Relaxed crystal structures

Be2GeSiP4 (I-4), relaxed in r2SCAN:
{"group": "I-4", "cell": {"a": 5.154, "c": 10.296}, "sites": [["Be", "2a", 0, 0, 0], ["Be", "2c", 0, 0.5, 0.25], ["Ge", "2b", 0, 0, 0.5], ["Si", "2d", 0, 0.5, 0.75], ["P", "8g", 0.231, 0.2435, 0.1275]]}
